Relaxed structures: amorphous Ti56W39B5

A learned potential made each cell by melting and quenching, and DFT then relaxed it at 0 K.

A cell of the glass, with its volume free (B4Ti56W39), relaxed in r2SCAN:
99
Lattice="11.7456 0 0 0 11.7456 0 0 0 11.7456" pbc="T T T"
Ti 7.854 0.256 0.132
Ti 3.476 1.182 0.09
W 8.626 2.862 0.174
W 6.165 7.989 0.23
B 9.846 10.852 0.199
Ti 9.692 5.345 0.611
Ti 10.811 8.479 0.64
W 5.495 10.663 0.65
Ti 1.181 3.385 0.804
W 10.706 1.192 0.859
Ti 2.553 10.485 0.954
W 8.137 9.487 1.075
Ti 5.912 2.132 1.311
B 4.967 4.349 1.443
W 3.838 8.481 1.583
Ti 1.395 0.978 2.125
Ti 2.893 5.424 2.08
W 8.17 7.052 2.102
W 5.521 6.41 2.161
W 10.503 3.26 2.331
W 7.335 4.27 2.43
Ti 11.736 5.734 2.369
Ti 9.662 10.978 2.521
W 3.474 2.692 2.567
W 4.181 0.013 2.67
Ti 1.498 7.81 2.664
W 8.444 1.859 2.844
Ti 6.973 11.499 2.846
W 5.92 8.987 3.04
W 0.401 10.306 2.979
Ti 10.437 8.07 3.333
W 4.922 4.518 3.812
Ti 1.021 3.234 3.869
W 11.045 1.012 4.043
Ti 9.42 5.136 3.991
Ti 2.826 9.822 3.966
W 5.614 1.596 4.313
W 7.046 6.43 4.43
W 4.194 7.389 4.378
W 8.016 9.343 4.366
Ti 2.59 0.86 4.797
W 7.141 3.568 4.974
Ti 2.492 5.565 4.969
W 11.597 5.838 5.114
Ti 10.339 10.081 5.088
Ti 5.467 10.649 5.223
Ti 8.055 0.565 5.343
Ti 1.098 8.281 5.392
Ti 10.007 2.926 5.684
Ti 3.906 2.997 5.842
Ti 9.361 7.396 5.818
B 0.343 1.699 5.856
Ti 0.591 11.159 5.94
Ti 6.441 8.106 6.29
Ti 5.196 5.588 6.409
Ti 1.058 3.741 6.513
Ti 7.951 5.269 6.848
Ti 2.884 10.368 6.762
W 3.645 7.71 6.929
W 4.703 0.61 7.023
Ti 9.98 0.263 7.157
Ti 6.329 2.677 7.298
Ti 8.38 9.802 7.274
Ti 1.214 6.373 7.489
W 2.012 1.386 7.598
Ti 11.073 8.667 7.616
W 3.262 4.455 7.816
Ti 10.531 5.038 7.756
Ti 5.215 9.849 8.036
W 11.311 2.231 8.131
Ti 7.29 0.263 8.423
Ti 8.784 2.759 8.392
W 8.635 7.483 8.445
Ti 1.776 8.807 8.708
W 0.235 11.085 8.722
W 4.066 2.218 9.045
Ti 5.628 4.691 9.193
W 6.074 7.201 9.192
Ti 1.38 3.868 9.416
Ti 3.236 6.514 9.36
W 2.819 11.338 9.38
Ti 8.586 5.06 9.698
Ti 11.091 6.839 9.946
B 11.678 9.044 9.958
W 9.637 9.712 10.021
W 5.277 0.117 10.079
Ti 9.919 0.724 10.051
Ti 6.952 9.633 10.055
Ti 6.524 2.519 10.281
W 1.019 1.44 10.536
Ti 4.117 9.105 10.456
W 10.806 3.519 10.592
Ti 8.523 7.406 11.047
W 3.796 3.711 11.353
Ti 0.322 10.826 11.358
Ti 1.218 5.607 11.539
Ti 4.273 6.246 11.524
Ti 1.727 8.13 11.457
W 6.759 5.033 11.74

A cell of the glass, with its volume free (B6Ti56W39), relaxed in r2SCAN:
101
Lattice="11.7578 0 0 0 11.7578 0 0 0 11.7578" pbc="T T T"
W 5.744 10.742 0.027
Ti 5.077 4.569 0.065
W 1.893 6.329 0.188
W 9.48 4.679 0.318
Ti 6.303 8.208 0.577
W 4.41 2.169 0.801
Ti 8.763 0.479 0.938
Ti 1.551 1.89 0.936
W 3.762 8.64 1.047
Ti 7.1 5.732 1.072
W 1.239 9.125 1.106
Ti 11.177 6.831 1.199
Ti 10.319 9.617 1.194
Ti 3.413 11.31 1.309
W 7.416 3.05 1.366
Ti 11.676 0.019 1.567
Ti 10.275 2.372 1.812
Ti 4.261 6.357 1.915
Ti 7.76 9.935 2.003
Ti 2.662 4.141 2.208
B 5.396 10.139 2.241
Ti 5.998 0.721 2.341
W 0.069 4.488 2.403
W 8.736 7.398 2.401
W 1.547 6.76 2.826
Ti 5.286 3.485 3.043
Ti 9.064 4.757 2.978
Ti 3.344 1.647 3.278
Ti 6.089 8.181 3.385
W 9.732 0.063 3.453
Ti 2.95 8.819 3.458
W 0.831 2.217 3.65
Ti 11.673 9.098 3.645
Ti 6.486 5.563 3.676
Ti 1.551 11.348 3.671
W 7.891 2.047 3.815
W 4.219 10.955 4.124
W 3.748 5.97 4.434
W 9.134 9.485 4.367
Ti 10.763 6.427 4.548
Ti 6.9 10.738 4.468
Ti 10.349 2.78 4.695
W 1.022 4.9 4.959
Ti 8.245 7.106 5.011
Ti 5.479 1.357 5.095
W 3.12 3.497 5.322
W 8.156 4.259 5.436
W 1.494 7.578 5.474
Ti 4.433 8.405 5.617
Ti 11.33 11.567 5.727
Ti 2.797 0.87 6.024
W 2.036 10.037 5.955
Ti 5.548 3.676 6.135
Ti 6.05 6.208 6.312
Ti 10.579 8.563 6.33
Ti 7.827 0.834 6.416
W 0.665 2.456 6.374
W 5.305 10.856 6.596
W 10.594 4.44 6.95
Ti 3.25 5.875 6.921
Ti 7.183 8.815 6.868
B 1.492 4.418 7.188
Ti 8.685 6.215 7.622
W 0.27 6.532 7.617
Ti 10.212 1.623 7.713
Ti 7.726 3.447 7.787
Ti 9.143 10.649 7.939
Ti 4.737 8.327 8.14
Ti 5.562 1.702 8.249
W 2.155 8.286 8.18
Ti 0.177 9.924 8.15
W 2.991 2.801 8.323
Ti 3.348 11.058 8.269
Ti 0.985 0.703 8.414
B 6.478 6.866 8.402
Ti 5.186 4.714 8.737
W 0.463 3.409 8.96
Ti 9.757 8.322 9.045
W 6.103 10.959 9.022
Ti 2.123 5.681 9.335
W 8.339 1.161 9.427
W 9.661 3.695 9.593
W 6.924 8.557 9.697
W 10.899 5.978 9.991
B 4.786 2.826 10.145
Ti 7.725 5.981 10.161
B 1.543 1.907 10.296
Ti 10.669 10.523 10.349
W 3.63 0.838 10.398
Ti 3.617 9.448 10.433
W 7.064 3.573 10.464
Ti 4.557 6.871 10.527
W 0.542 8.117 10.488
Ti 10.975 1.48 10.786
Ti 2.834 3.737 10.942
W 8.195 10.442 10.926
Ti 1.355 11.168 10.898
Ti 6.469 1.28 11.094
B 8.859 2.446 11.453
W 0.337 4.06 11.534
W 9.113 7.776 11.568

A cell of the glass, with its volume free (B4Ti56W39), relaxed in r2SCAN:
99
Lattice="11.7378 0 0 0 11.7378 0 0 0 11.7378" pbc="T T T"
Ti 5.621 1.036 0.149
W 0.112 6.3 0.064
Ti 2.646 7.492 0.115
Ti 9.024 5.115 0.171
Ti 4.791 9.935 0.317
W 10.144 10.161 0.25
Ti 5.996 4.016 0.903
W 3.026 0.298 1.178
W 10.359 0.938 1.167
W 0.309 8.727 1.248
W 1.416 2.445 1.409
W 2.954 4.898 1.368
W 5 6.924 1.482
Ti 7.535 8.79 1.465
Ti 7.936 11.486 1.672
W 11.493 4.411 1.803
Ti 8.925 3.133 2.141
Ti 9.865 7.338 2.08
W 4.143 2.506 2.256
Ti 2.881 9.26 2.267
W 0.58 11.292 2.309
Ti 7.28 6.023 2.661
Ti 5.156 11.46 2.759
Ti 6.758 1.692 2.851
W 0.679 6.552 2.929
W 10.078 9.989 3.123
Ti 5.433 8.929 3.353
Ti 11.283 2.342 3.505
W 3.216 6.747 3.454
Ti 2.191 4.145 3.769
Ti 4.762 4.609 3.796
W 9.554 5.163 3.791
Ti 2.058 1.467 3.895
W 9.496 0.667 4.061
Ti 8.236 8.137 4.105
Ti 7.083 3.664 4.157
Ti 0.801 8.932 4.16
W 2.851 10.849 4.336
Ti 7.604 10.815 4.301
Ti 4.63 1.783 4.873
W 0.043 4.574 4.897
Ti 5.803 6.823 4.992
W 10.56 7.29 5.042
Ti 0.177 11.417 5.23
W 3.439 8.537 5.303
Ti 9.19 2.899 5.725
Ti 5.223 10.883 5.676
W 7.055 1.274 5.798
W 7.854 5.504 5.883
W 10.096 9.782 5.898
W 1.328 6.688 5.957
Ti 0.255 2.211 6.341
Ti 3.02 3.249 6.285
W 2.428 0.572 6.537
W 3.812 5.919 6.485
Ti 5.977 3.547 6.749
Ti 8.362 7.87 6.771
Ti 10.215 5.017 6.946
Ti 7.59 10.434 6.993
Ti 9.597 0.479 7.096
W 1.009 9.031 7.171
W 3.479 10.182 7.441
B 3.02 7.815 7.468
Ti 5.41 8.263 7.47
W 4.684 1.324 7.735
W 1.053 4.473 7.664
Ti 10.849 7.416 7.944
Ti 6.052 5.712 8.387
Ti 0.522 11.489 8.429
Ti 7.318 1.281 8.508
Ti 3.626 4.304 8.643
B 4.056 6.768 8.667
Ti 10.039 9.864 8.697
Ti 2.095 2.104 8.753
W 11.082 2.568 8.759
Ti 8.476 3.637 8.787
W 1.797 6.539 8.945
B 8.159 11.063 8.977
Ti 8.515 6.286 9.143
Ti 5.685 10.645 9.099
Ti 7.71 8.768 9.378
W 10.91 5.312 9.6
W 3.144 8.879 9.576
W 5.679 2.981 9.761
Ti 3.378 0.018 9.981
Ti 9.787 0.582 10.063
Ti 0.404 8.536 10.082
Ti 5.413 7.951 10.33
B 6.959 4.635 10.472
Ti 1.478 4.174 10.691
Ti 4.356 5.457 10.814
W 9.718 7.726 11.011
Ti 0.758 1.026 11.053
Ti 7.599 10.72 11.078
Ti 8.037 2.414 11.346
W 3.506 2.666 11.286
W 10.688 3.18 11.264
W 1.783 10.258 11.543
Ti 7.088 6.578 11.617

A cell of the glass, with its volume free (B4Ti56W39), relaxed in r2SCAN:
99
Lattice="11.732 0 0 0 11.732 0 0 0 11.732" pbc="T T T"
Ti 0.66 8.155 0.212
W 11.034 4.945 0.383
Ti 8 5.798 0.414
Ti 4.393 5.325 0.468
W 7.997 8.407 0.512
Ti 2.403 10.199 0.648
Ti 3.386 1.05 0.69
Ti 5.263 9.888 0.825
W 7.974 11.14 1.025
Ti 2.093 3.567 1.14
Ti 8.851 2.902 1.178
W 0.945 0.955 1.637
W 10.249 7.116 1.619
W 4.924 2.775 1.707
W 3.315 7.653 1.737
W 10.112 9.752 1.88
W 1.34 5.93 2.04
B 0.47 10.515 1.971
Ti 5.949 7.121 2.144
B 9.465 4.93 2.185
W 10.221 0.779 2.31
Ti 11.266 3.335 2.549
W 6.752 4.342 2.563
W 5.119 0.184 2.668
W 0.718 8.458 2.945
Ti 7.257 9.603 2.99
Ti 7.588 1.178 3.068
Ti 3.92 4.861 3.239
W 2.405 11.066 3.193
W 8.21 6.448 3.321
Ti 2.937 2.014 3.388
Ti 4.636 9.472 3.592
B 9.115 10.886 3.782
Ti 11.054 5.846 3.971
Ti 9.746 8.452 4.042
Ti 8.814 3.677 4.179
Ti 11.489 10.737 4.294
W 0.34 1.69 4.433
Ti 5.584 2.628 4.401
Ti 1.432 4.182 4.392
W 2.113 6.748 4.563
Ti 4.768 7.157 4.666
W 9.432 1.033 5.051
W 2.488 9.381 5.207
Ti 4.494 0.177 5.272
Ti 6.503 5.115 5.251
Ti 7.219 8.081 5.289
W 7.101 11.112 5.344
Ti 0.059 8.052 5.687
Ti 9.186 6.128 5.753
Ti 1.906 0.271 5.928
Ti 3.208 2.796 5.914
W 10.735 3.623 5.936
W 3.742 5.335 6.125
W 9.483 10.001 6.123
W 5.106 9.399 6.321
Ti 7.33 2.078 6.401
W 0.676 5.611 6.666
W 11.069 0.406 6.866
Ti 2.842 7.716 7.335
Ti 0.47 9.756 7.289
W 5.999 6.788 7.377
Ti 0.807 2.497 7.564
Ti 5.352 3.723 7.606
Ti 8.112 4.69 7.725
W 7.504 9.352 7.721
W 8.491 0.11 7.895
Ti 9.869 7.447 7.857
W 3.153 10.49 7.856
Ti 5.772 11.695 7.887
B 1.318 0.125 8.154
Ti 3.334 1.52 8.223
Ti 9.576 2.468 8.212
W 2.472 4.44 8.249
W 0.632 7.277 8.896
Ti 5.128 8.931 8.912
Ti 11.213 4.745 8.979
W 6.831 2.198 9.195
W 4.09 6.183 9.161
Ti 9.869 9.695 9.326
Ti 11.108 0.535 9.382
W 7.808 7.391 9.55
Ti 6.333 5.057 9.774
Ti 1.095 9.877 9.758
Ti 7.154 10.373 10.231
W 1.511 3.196 10.281
Ti 4.17 11.129 10.252
W 1.771 0.657 10.37
Ti 4.246 3.081 10.386
W 8.989 4.025 10.353
Ti 10.269 7.093 10.581
Ti 8.725 1.027 10.722
W 3.131 8.277 10.665
Ti 1.863 5.771 10.902
Ti 5.716 7.531 11.176
Ti 11.109 2.332 11.478
Ti 6.713 3.407 11.624
Ti 6.067 0.826 11.672
Ti 11.14 11.074 11.651

A cell of the glass, with its volume free (B6Ti56W39), relaxed in r2SCAN:
101
Lattice="11.7715 0 0 0 11.7715 0 0 0 11.7715" pbc="T T T"
Ti 4.922 10.691 0.095
W 11.09 2.055 0.304
Ti 9.822 11.4 0.281
W 6.48 8.492 0.465
Ti 11.702 8.968 0.607
Ti 6.363 5.683 0.746
W 8.856 6.81 0.717
W 1.01 11.503 0.663
B 4.073 2.462 0.968
W 2.821 9.355 1.093
W 3.509 4.671 1.332
W 6.189 3.113 1.416
Ti 11.077 4.479 1.491
Ti 7.075 0.021 1.645
Ti 1.812 2.437 1.582
W 4.392 7.162 1.649
Ti 4.089 0.394 1.81
W 8.61 9.464 1.777
Ti 8.929 2.133 1.885
Ti 1.456 6.747 1.914
Ti 11.175 11.449 2.61
Ti 8.446 4.745 2.702
W 10.539 7.106 2.656
Ti 5.458 9.631 2.656
W 1.122 9.514 3.043
Ti 7.225 7.357 3.09
B 3.258 10.412 3.222
W 11.09 2.452 3.287
W 5.68 4.783 3.298
Ti 4.012 2.675 3.446
W 1.973 0.547 3.546
W 6.838 1.895 3.695
Ti 3.004 5.52 3.839
Ti 3.366 8.162 3.792
Ti 9.234 0.189 4.049
W 9.592 8.949 4.165
Ti 4.825 0.057 4.316
Ti 1.427 3.312 4.329
W 10.714 4.966 4.33
B 9.071 6.66 4.278
Ti 7.305 10.462 4.302
W 0.835 7.404 4.572
Ti 9.042 2.773 5.114
W 11.603 10.097 5.196
W 7.838 5.143 5.263
Ti 5.42 6.382 5.297
Ti 0.155 0.907 5.411
Ti 2.418 10.428 5.489
B 11.303 3.131 5.641
Ti 5.283 9.26 5.653
W 3.037 1.535 5.833
Ti 7.708 7.923 5.919
Ti 5.857 2.938 5.971
W 7.435 0.747 6.132
W 3.436 4.135 6.082
Ti 0.897 5.333 6.212
Ti 3.205 7.004 6.312
Ti 10.327 7.044 6.254
Ti 9.247 10.552 6.508
W 4.965 11.757 6.848
Ti 10.094 4.419 7.112
W 0.895 8.393 7.072
Ti 10.204 1.553 7.464
Ti 1.027 2.815 7.494
W 7.603 5.889 7.656
Ti 3.496 9.618 7.788
W 5.467 7.648 7.877
Ti 0.021 10.818 7.935
Ti 8.107 3.243 8.046
Ti 5.045 5.022 8.031
Ti 6.739 9.961 8.079
W 2.285 0.491 8.168
W 4.164 2.322 8.346
Ti 9.109 8.398 8.302
Ti 6.914 0.984 8.68
W 2.501 4.698 8.694
Ti 0.136 5.961 8.689
W 2.642 7.313 8.775
Ti 9.392 11.272 9.215
Ti 4.648 11.326 9.393
B 2.207 2.525 9.496
W 11.603 8.407 9.528
W 9.403 5.991 9.553
Ti 10.771 3.605 9.732
Ti 0.208 0.966 9.951
Ti 6.626 4.067 10.113
Ti 7.114 7.151 10.081
Ti 1.954 10.097 10.197
W 4.52 8.665 10.347
B 11.379 10.426 10.523
Ti 4.453 6.124 10.62
Ti 8.634 1.764 10.815
W 4.008 3.536 10.753
W 7.369 10.86 10.782
W 9.287 8.922 10.861
Ti 2.9 1.048 11.105
Ti 1.396 4.183 11.11
Ti 5.759 1.444 11.151
W 2.027 7.193 11.225
Ti 11.251 6.407 11.38
W 8.761 4.3 11.687
